Relaxed structures from a DFT study of the aqueous equilibrium [Ti(H2O)6]³⁺ ⇌ [Ti(OH)(H2O)5]²⁺ + H⁺

They can include metastable forms and fragments. Learned potentials proposed many of the starting structures.

A dissolved species (12 H, 6 O and 1 Ti atoms, charge +3, doublet), relaxed in B3LYP-D4 in a continuum of water:
19
pbc="F F F"
Ti -0.01 -0.002 0.025
O 0.227 1.513 -1.336
O 0.027 -1.426 1.499
O -0.968 1.284 1.301
O -1.889 -0.517 -0.641
O 0.671 -1.378 -1.338
O 1.877 0.507 0.671
H 0.752 1.447 -2.153
H 0.099 2.457 -1.139
H 0.489 -2.279 1.433
H -0.154 -1.253 2.439
H -1.308 2.161 1.054
H -1.391 1.02 2.136
H -2.688 -0.002 -0.434
H -2.047 -1.012 -1.463
H 0.664 -2.34 -1.197
H 0.76 -1.216 -2.292
H 2.409 -0.048 1.267
H 2.479 1.082 0.168

A dissolved species (14 H, 7 O and 1 Ti atoms, charge +3, doublet), relaxed in B3LYP-D4 in a continuum of water:
22
pbc="F F F"
Ti 0.002 0.021 0.014
O 0.537 -1.548 -1.319
O 1.096 1.39 1.299
O 0.835 1.325 -1.371
O -1.005 -1.267 1.29
O -1.399 1.521 0.6
O 1.641 -1.033 0.975
O -1.681 -0.148 -1.302
H 0.172 -1.565 -2.219
H 1.46 -1.846 -1.383
H 0.909 2.343 1.257
H 1.153 1.161 2.242
H 0.579 1.335 -2.308
H 1.736 1.683 -1.305
H -0.689 -1.531 2.17
H -1.969 -1.392 1.27
H -2.314 1.381 0.304
H -1.434 1.847 1.515
H 2.546 -0.759 0.753
H 1.644 -2.005 0.996
H -1.57 0.026 -2.252
H -2.249 -0.935 -1.228

A dissolved species (12 H, 6 O and 1 Ti atoms, charge +3, doublet), relaxed in B3LYP-D4 in a continuum of water:
19
pbc="F F F"
Ti 0.013 -0.029 0.012
O -0.744 -0.521 -1.841
O -0.726 -1.71 0.922
O -1.773 0.932 0.317
O 1.689 -1.059 -0.563
O 0.866 1.72 -0.633
O 0.763 0.469 1.862
H 1.804 1.834 -0.864
H 2.395 -0.689 -1.119
H 1.104 1.353 2.081
H -0.195 -0.858 -2.57
H -0.21 -2.507 1.134
H -2.608 0.49 0.548
H 0.491 0.03 2.686
H 1.762 -2.029 -0.588
H -1.567 -1.755 1.409
H -1.537 -0.105 -2.222
H -1.982 1.833 0.014
H 0.455 2.6 -0.584

A dissolved species (12 H, 6 O and 1 Ti atoms, charge +3, doublet), relaxed in B3LYP-D4 in a continuum of water:
19
pbc="F F F"
Ti -0.014 -0.044 0.04
O -0.898 -1.356 1.352
O -0.996 -0.953 -1.496
O 1.57 -1.351 -0.207
O 0.967 0.85 1.585
O -1.596 1.268 0.287
O 0.862 1.274 -1.278
H -1.56 -2.028 1.12
H -0.802 -1.341 2.319
H -0.922 -0.718 -2.437
H -1.63 -1.686 -1.412
H 1.673 -1.866 -1.027
H 2.462 -1.12 0.109
H 1.601 1.584 1.511
H 0.875 0.618 2.526
H -1.454 2.14 0.696
H -2.256 1.383 -0.421
H 0.677 1.328 -2.23
H 1.441 2.016 -1.037

A dissolved species (12 H, 6 O and 1 Ti atoms, charge +3, doublet), relaxed in B3LYP-D4 in a continuum of water:
19
pbc="F F F"
Ti -0.023 0.022 0.001
O 1.009 -1.009 -1.441
O -0.897 1.289 1.352
O -1.506 0.425 -1.355
O 1.294 -0.624 1.434
O 1.128 1.64 -0.547
O -1.169 -1.598 0.551
H -0.528 1.52 2.222
H -1.6 -0.017 -2.217
H 1.957 -1.325 1.312
H -0.837 -2.325 1.106
H -2.357 0.842 -1.137
H 0.816 -0.979 -2.394
H 1.203 2.448 -0.011
H 1.926 1.561 -1.097
H 1.881 -1.422 -1.32
H -1.913 -1.933 0.021
H -1.586 1.94 1.134
H 1.203 -0.455 2.387

A dissolved species (14 H, 7 O and 1 Ti atoms, charge +3, doublet), relaxed in B3LYP-D4 in a continuum of water:
22
pbc="F F F"
Ti -0.007 -0.025 -0.014
O 1.855 0.837 -0.596
O -1.896 0.272 1.01
O 0.559 -0.989 -1.828
O 1.123 -1.353 1.121
O -0.927 1.409 -1.202
O -1.188 -1.851 -0.121
O 0.383 1.415 1.506
H 1.869 1.722 -0.999
H 2.631 0.781 -0.014
H -2.069 -0.264 1.802
H -2.198 1.173 1.214
H 1.193 -0.518 -2.394
H -0.098 -1.408 -2.408
H 0.735 -1.993 1.741
H 2.017 -1.141 1.436
H -1.882 1.458 -1.372
H -0.471 1.861 -1.932
H -0.769 -2.664 -0.451
H -2.053 -1.792 -0.56
H 1.297 1.672 1.715
H -0.105 1.397 2.346

A dissolved species (14 H, 7 O and 1 Ti atoms, charge +3, doublet), relaxed in B3LYP-D4 in a continuum of water:
22
pbc="F F F"
Ti -0.003 -0.002 0.024
O -0.356 0.062 -2.076
O 1.154 1.718 -0.032
O 1.668 -1.04 -0.816
O -1.505 1.539 -0.274
O -1.242 0.165 1.803
O -0.996 -1.827 0.025
O 1.218 -0.632 1.657
H -1.24 0.274 -2.421
H 0.02 -0.619 -2.658
H 2.125 1.71 -0.049
H 0.867 2.585 0.299
H 2.347 -0.53 -1.291
H 1.533 -1.861 -1.319
H -1.409 2.179 -1
H -2.438 1.269 -0.265
H -1.248 1.024 2.258
H -1.172 -0.512 2.497
H -1.937 -1.93 0.242
H -0.741 -2.565 -0.554
H 2.143 -0.843 1.444
H 1.213 -0.163 2.508

A dissolved species with 12 outer waters (36 H, 18 O and 1 Ti atoms, charge +3, doublet), relaxed in B3LYP-D4 in a continuum of water:
55
pbc="F F F"
Ti -0.003 -0.24 -1.464
O -0.861 -0.206 -3.36
O -0.742 -2.148 -1.169
O -1.746 0.635 -0.823
O 1.671 -1.075 -2.34
O 0.778 1.665 -1.698
O 0.744 -0.32 0.419
H 1.699 1.893 -1.396
H 2.59 -0.676 -2.245
H 1.112 0.5 0.88
H -0.374 -0.609 -4.097
H -0.122 -2.9 -1.315
H -2.64 0.203 -0.753
H 0.324 -0.896 1.121
H 1.743 -2.057 -2.298
H -1.418 -2.4 -0.482
H -1.828 -0.505 -3.427
H -1.798 1.615 -0.72
H 0.18 2.397 -1.401
O -0.396 -1.773 2.341
H -0.443 -1.206 3.151
H 0.149 -2.536 2.591
O -0.143 3.814 1.808
H -0.772 3.73 2.543
H 0.259 4.691 1.921
O -1.148 3.251 -0.674
H -0.858 3.552 0.221
H -1.574 4.01 -1.101
O -0.4 -0.114 4.523
H -1.06 0.595 4.453
H -0.587 -0.546 5.372
O 4.032 0.046 -2.074
H 3.847 0.812 -1.479
H 4.671 -0.506 -1.597
O 1.735 1.768 1.64
H 1.076 2.494 1.735
H 1.971 1.491 2.563
O 2.17 0.956 4.194
H 2.818 0.241 4.292
H 1.298 0.541 4.386
O 1.312 -3.762 -1.92
H 1.877 -4.223 -1.279
H 1.19 -4.388 -2.653
O 3.166 2.175 -0.604
H 3.564 3.056 -0.668
H 2.804 2.091 0.314
O -2.482 -2.607 0.799
H -1.846 -2.328 1.504
H -2.747 -3.515 1.01
O -3.936 -0.849 -0.697
H -3.57 -1.525 -0.077
H -4.779 -0.55 -0.321
O -3.364 -0.939 -3.409
H -3.649 -1 -2.467
H -3.493 -1.827 -3.776

A dissolved species with 12 outer waters (36 H, 18 O and 1 Ti atoms, charge +3, doublet), relaxed in B3LYP-D4 in a continuum of water:
55
pbc="F F F"
Ti -0.022 -0.529 -0.095
O -1.032 -0.869 -1.882
O -0.767 -2.276 0.717
O -1.8 0.514 0.581
O 1.587 -1.541 -0.789
O 0.656 1.213 -0.93
O 0.76 -0.07 1.717
H 1.575 1.567 -0.797
H 2.507 -1.186 -0.895
H 1.126 0.848 1.877
H -1.261 -1.805 -2.133
H -0.217 -3.049 1.008
H -2.405 0.719 -0.173
H 0.315 -0.384 2.566
H 1.538 -2.515 -1.047
H -1.547 -2.194 1.321
H -1.792 -0.267 -2.078
H -1.574 1.398 0.986
H 0.039 1.979 -1.113
O 4.064 -0.472 -0.932
H 4.679 -0.887 -0.305
H 4.501 -0.542 -1.797
O 1.665 2.411 1.939
H 2.305 2.419 1.189
H 2.162 2.67 2.73
O -2.712 -1.398 2.355
H -3.648 -1.615 2.481
H -2.674 -0.599 1.784
O 3.124 2.051 -0.361
H 3.607 1.209 -0.539
H 3.548 2.732 -0.907
O -1.033 2.93 1.48
H -0.076 2.863 1.708
H -1.462 3.37 2.229
O -0.487 -0.853 3.889
H -1.358 -1.124 3.517
H -0.111 -1.658 4.277
O 0.713 -4.437 1.343
H 1.483 -4.305 1.92
H 0.233 -5.19 1.723
O -1.118 3.15 -1.288
H -1.208 3.342 -0.329
H -0.869 3.996 -1.735
O 1.194 -4.055 -1.401
H 0.298 -3.958 -1.792
H 1.036 -4.379 -0.489
O -0.38 5.434 -2.609
H -1.067 5.757 -3.214
H -0.194 6.19 -2.029
O -2.845 1.127 -1.845
H -2.343 1.979 -1.816
H -3.727 1.322 -2.195
O -1.372 -3.459 -2.455
H -1.512 -3.684 -3.389
H -2.098 -3.894 -1.979

A dissolved species with 12 outer waters (36 H, 18 O and 1 Ti atoms, charge +3, doublet), relaxed in B3LYP-D4 in a continuum of water:
55
pbc="F F F"
Ti 0.544 0.107 0.556
O 0.074 -0.318 -1.415
O -0.186 -1.703 1.246
O -1.358 0.872 0.75
O 2.446 -0.694 0.299
O 1.321 1.945 -0.109
O 0.989 0.611 2.488
H 2.08 1.843 -0.738
H 3.06 -0.116 -0.21
H 1.526 1.446 2.611
H 0.84 -0.566 -2.014
H 0.014 -2.565 0.788
H -2.053 0.261 1.105
H 0.218 0.628 3.133
H 2.549 -1.606 -0.096
H -1.15 -1.704 1.477
H -0.451 0.405 -1.898
H -1.562 1.803 1.026
H 0.695 2.632 -0.477
O 0.211 -3.903 -0.219
H -0.038 -4.785 0.097
H -0.458 -3.64 -0.901
O 2.171 -1.033 -2.876
H 2.042 -1.293 -3.8
H 2.426 -1.85 -2.384
O -1.493 -2.614 -1.884
H -1.502 -2.776 -2.84
H -0.992 -1.776 -1.759
O 3.4 1.063 -1.57
H 3.105 0.419 -2.252
H 4.233 1.449 -1.881
O -1.131 0.646 4.058
H -1.063 0.079 4.843
H -1.845 0.254 3.529
O -2.809 -1.21 1.601
H -3.3 -1.651 0.854
H -3.339 -1.336 2.402
O 2.457 2.813 2.367
H 2.174 2.84 1.431
H 2.101 3.622 2.767
O 2.626 -2.997 -1.013
H 3.37 -3.607 -0.896
H 1.807 -3.491 -0.758
O -1.22 1.579 -2.647
H -2.18 1.448 -2.644
H -1.063 2.39 -2.107
O -3.882 -2.424 -0.535
H -3.075 -2.489 -1.102
H -4.505 -1.88 -1.04
O -0.509 3.659 -0.99
H -0.271 4.55 -1.289
H -1.05 3.767 -0.172
O -1.843 3.438 1.393
H -1.38 3.765 2.182
H -2.772 3.693 1.514

A dissolved species with 12 outer waters (36 H, 18 O and 1 Ti atoms, charge +3, doublet), relaxed in B3LYP-D4 in a continuum of water:
55
pbc="F F F"
Ti 0.322 0.416 -0.584
O -0.175 -0.896 -2.058
O -0.159 -0.954 0.89
O -1.752 1.097 -0.685
O 2.248 -0.294 -0.555
O 0.849 1.876 -1.96
O 0.568 1.771 0.908
H 1.694 2.401 -1.806
H 3.045 0.294 -0.456
H 0.617 2.753 0.706
H 0.429 -1.66 -2.341
H 0.515 -1.653 1.076
H -2.187 1.134 0.216
H 0.15 1.65 1.804
H 2.39 -1.115 -0.016
H -1.081 -1.337 0.952
H -1.123 -1.198 -2.084
H -2.316 0.476 -1.198
H 0.147 2.555 -2.109
O -1.217 3.618 -1.732
H -1.801 4.046 -2.376
H -1.7 2.836 -1.385
O 1.347 -2.86 -2.82
H 2.233 -2.54 -3.051
H 1.489 -3.514 -2.096
O -0.663 1.442 3.265
H -0.355 0.685 3.79
H -0.63 2.203 3.868
O -2.783 -1.248 -1.723
H -3.497 -1.624 -2.257
H -2.905 -1.568 -0.794
O 1.669 -4.641 -0.719
H 0.876 -5.168 -0.527
H 2.385 -5.29 -0.822
O 2.898 3.413 -1.352
H 3.473 2.799 -0.844
H 2.346 3.878 -0.692
O 0.672 4.303 0.172
H 0.454 5.001 0.808
H -0.059 4.289 -0.488
O 4.347 1.335 -0.188
H 4.608 1.382 0.746
H 5.162 1.117 -0.669
O 2.042 -2.512 0.952
H 1.963 -3.344 0.423
H 2.567 -2.73 1.736
O -2.901 0.983 1.722
H -3.653 1.554 1.94
H -2.198 1.181 2.383
O -2.704 -1.676 0.952
H -3.046 -2.403 1.528
H -3 -0.825 1.344
O -3.58 -3.782 2.465
H -3.509 -3.654 3.424
H -4.515 -4.001 2.318

A dissolved species with 12 outer waters (38 H, 19 O and 1 Ti atoms, charge +3, doublet), relaxed in B3LYP-D4 in a continuum of water:
58
pbc="F F F"
Ti 0.723 -0.292 -0.673
O 0.267 -2.264 -1.419
O 1.756 0.75 0.921
O 1.749 1.061 -1.866
O -0.169 -1.188 1.09
O -0.677 1.215 -0.152
O 2.533 -1.358 -0.608
O -0.52 -0.11 -2.421
H -0.7 -2.427 -1.518
H 0.687 -3.042 -0.983
H 2.121 1.626 0.722
H 1.374 0.788 1.831
H 1.225 1.719 -2.38
H 2.616 1.475 -1.582
H 0.192 -2.039 1.439
H -1.158 -1.303 1.048
H -1.568 1.224 -0.581
H -0.812 1.591 0.751
H 3.346 -0.948 -0.22
H 2.538 -2.321 -0.396
H -0.613 0.79 -2.817
H -1.394 -0.555 -2.363
O -3.746 1.062 1.567
H -2.974 1.54 1.958
H -4.514 1.269 2.12
O 0.751 -3.483 2.298
H 0.039 -4.066 2.608
H 1.291 -3.301 3.085
O -1.382 2.217 2.287
H -0.768 1.714 2.87
H -1.249 3.156 2.488
O 1.924 -3.936 -0.098
H 1.589 -3.976 0.828
H 2.32 -4.795 -0.305
O 4.788 -0.205 0.372
H 4.821 -0.117 1.338
H 5.623 -0.636 0.126
O 4.078 2.04 -1.09
H 4.029 2.826 -0.525
H 4.417 1.321 -0.508
O -0.158 2.423 -3.256
H -0.85 3.019 -2.861
H -0.089 2.662 -4.192
O 0.419 0.466 3.268
H 0.768 0.132 4.108
H 0.08 -0.309 2.772
O -2.424 -1.915 -1.712
H -2.731 -1.762 -0.785
H -3.121 -2.414 -2.16
O -3.212 1.463 -1.074
H -3.566 0.748 -1.624
H -3.605 1.343 -0.177
O -2.843 -1.424 0.938
H -3.238 -2.115 1.491
H -3.251 -0.569 1.23
O -2.181 3.811 -2.121
H -2.637 3.042 -1.71
H -1.917 4.377 -1.38

A dissolved species with 12 outer waters (38 H, 19 O and 1 Ti atoms, charge +3, doublet), relaxed in B3LYP-D4 in a continuum of water:
58
pbc="F F F"
Ti -0.579 -0.587 -0.057
O 0.327 -2.046 -1.294
O 0.11 0.921 1.302
O 0.212 0.809 -1.421
O -1.503 -1.778 1.317
O -2.25 0.817 0.062
O 1.235 -1.361 1.022
O -2.189 -1.299 -1.356
H -0.146 -2.291 -2.124
H 1.243 -1.789 -1.601
H -0.121 1.836 1.021
H -0.233 0.835 2.228
H 0.211 0.552 -2.381
H 1.152 1.063 -1.23
H -1.088 -1.962 2.194
H -2.497 -1.861 1.404
H -2.716 0.789 0.942
H -1.948 1.75 -0.024
H 1.989 -0.732 1.194
H 1.631 -2.167 0.657
H -2.874 -0.612 -1.388
H -1.996 -1.574 -2.286
O -1.083 -2.13 -3.622
H -0.516 -1.404 -3.988
H -1.223 -2.786 -4.321
O 0.06 -1.958 3.51
H 0.763 -1.857 2.834
H 0.285 -2.74 4.037
O -0.942 0.549 3.78
H -0.603 -0.363 3.934
H -0.779 1.049 4.594
O 2.624 -1.163 -2.337
H 2.879 -0.336 -1.86
H 3.428 -1.696 -2.421
O 1.024 1.595 -6.078
H 1.354 2.473 -5.831
H 1.682 1.257 -6.707
O 0.594 -0.075 -3.95
H 1.446 -0.466 -3.664
H 0.79 0.526 -4.709
O 3.238 0.34 1.568
H 4.095 -0.06 1.781
H 2.959 0.847 2.376
O -0.935 3.245 0.28
H -1.285 3.956 0.839
H -0.509 3.688 -0.47
O -3.377 0.715 2.511
H -3.903 1.462 2.833
H -2.57 0.674 3.08
O 2.836 1.191 -0.961
H 3.345 1.971 -1.227
H 3.064 1.007 -0.015
O 2.346 1.625 3.781
H 1.4 1.41 3.837
H 2.373 2.593 3.714
O -4.109 -1.805 1.723
H -4.65 -1.772 0.918
H -4.068 -0.876 2.049

A dissolved species with 12 outer waters (38 H, 19 O and 1 Ti atoms, charge +3, doublet), relaxed in B3LYP-D4 in a continuum of water:
58
pbc="F F F"
Ti 0.625 -0.635 -0.075
O 1.051 -2.581 -0.895
O 0.991 0.647 1.604
O 1.437 0.876 -1.202
O -0.235 -1.917 1.41
O -1.266 0.435 0.223
O 2.637 -1.09 0.431
O -0.443 -0.818 -1.928
H 0.264 -3.059 -1.257
H 1.544 -3.203 -0.313
H 0.821 1.619 1.503
H 0.611 0.372 2.47
H 0.902 1.291 -1.925
H 2.074 1.553 -0.82
H -0.348 -1.541 2.315
H -1.105 -2.32 1.155
H -2.058 0.019 -0.202
H -1.555 0.648 1.144
H 3.186 -0.432 0.925
H 2.869 -1.991 0.747
H -0.689 -0.016 -2.444
H -1.005 -1.588 -2.147
O 2.728 -3.778 0.914
H 3.46 -4.362 0.659
H 2.385 -4.137 1.747
O -1.329 -3.398 -1.861
H -1.889 -3.456 -1.051
H -1.57 -4.143 -2.431
O -1.297 3.056 -0.705
H -1.389 2.126 -0.39
H -2.167 3.463 -0.573
O 3.032 2.647 -0.076
H 3.513 2.076 0.563
H 2.312 3.059 0.449
O -0.378 -0.443 3.684
H -0.228 -0.571 4.632
H -1.175 0.125 3.58
O 4.215 0.764 1.647
H 5.17 0.61 1.568
H 4.059 0.91 2.594
O -0.432 1.668 -2.961
H -0.35 2.033 -3.875
H -0.864 2.346 -2.402
O 0.659 3.31 1.214
H 0.442 3.897 1.953
H -0.074 3.4 0.558
O -2.576 -2.931 0.509
H -3.185 -3.462 1.044
H -3.094 -2.165 0.166
O -0.131 2.572 -5.533
H 0.099 3.512 -5.598
H -0.93 2.479 -6.076
O -3.551 -0.69 -0.733
H -4.353 -0.207 -0.48
H -3.633 -0.843 -1.688
O -2.309 1.162 2.669
H -3.261 0.983 2.737
H -2.218 2.115 2.827

A dissolved species with 12 outer waters (38 H, 19 O and 1 Ti atoms, charge +3, doublet), relaxed in B3LYP-D4 in a continuum of water:
58
pbc="F F F"
Ti -0.226 0.2 0.829
O 0.333 -1.297 -0.581
O 1.067 1.768 1.749
O 0.182 1.565 -0.709
O -0.956 -1.298 2.114
O -1.553 1.486 1.848
O 1.582 -0.668 1.662
O -2.063 -0.078 -0.231
H -0.266 -1.408 -1.353
H 1.255 -1.321 -0.963
H 0.685 2.645 1.984
H 1.52 1.443 2.543
H -0.142 1.431 -1.634
H 1.125 1.865 -0.797
H -0.415 -2.107 2.271
H -1.897 -1.579 1.966
H -2.516 1.527 1.615
H -1.293 2.399 2.113
H 2.43 -0.446 1.194
H 1.573 -1.637 1.819
H -2.013 -0.43 -1.154
H -2.715 -0.648 0.247
O -5.323 -0.31 2.756
H -5.005 0.532 2.357
H -5.134 -0.23 3.704
O 2.705 -1.34 -1.809
H 2.961 -2.199 -2.223
H 2.641 -0.674 -2.532
O 0.925 -3.255 2.299
H 0.891 -3.977 1.651
H 1.191 -3.666 3.136
O -0.29 1.18 -3.371
H -0.638 1.891 -3.93
H 0.676 1.104 -3.577
O -0.459 3.929 2.389
H -0.607 4.661 1.768
H -0.439 4.331 3.272
O 3.408 -3.73 -2.955
H 2.659 -4.34 -3.048
H 4.066 -4.229 -2.446
O 2.399 0.862 -3.463
H 2.657 1.466 -2.725
H 2.979 1.078 -4.209
O -3.489 -1.728 1.39
H -3.82 -2.595 1.111
H -4.204 -1.306 1.938
O 2.778 2.183 -1.099
H 3.143 3.057 -0.896
H 3.269 1.532 -0.54
O -4.201 1.802 1.348
H -4.427 1.676 0.412
H -4.465 2.715 1.549
O -1.456 -1.107 -2.629
H -1.104 -0.323 -3.12
H -1.959 -1.651 -3.253
O 3.752 0.011 0.235
H 3.561 -0.585 -0.537
H 4.66 -0.175 0.517
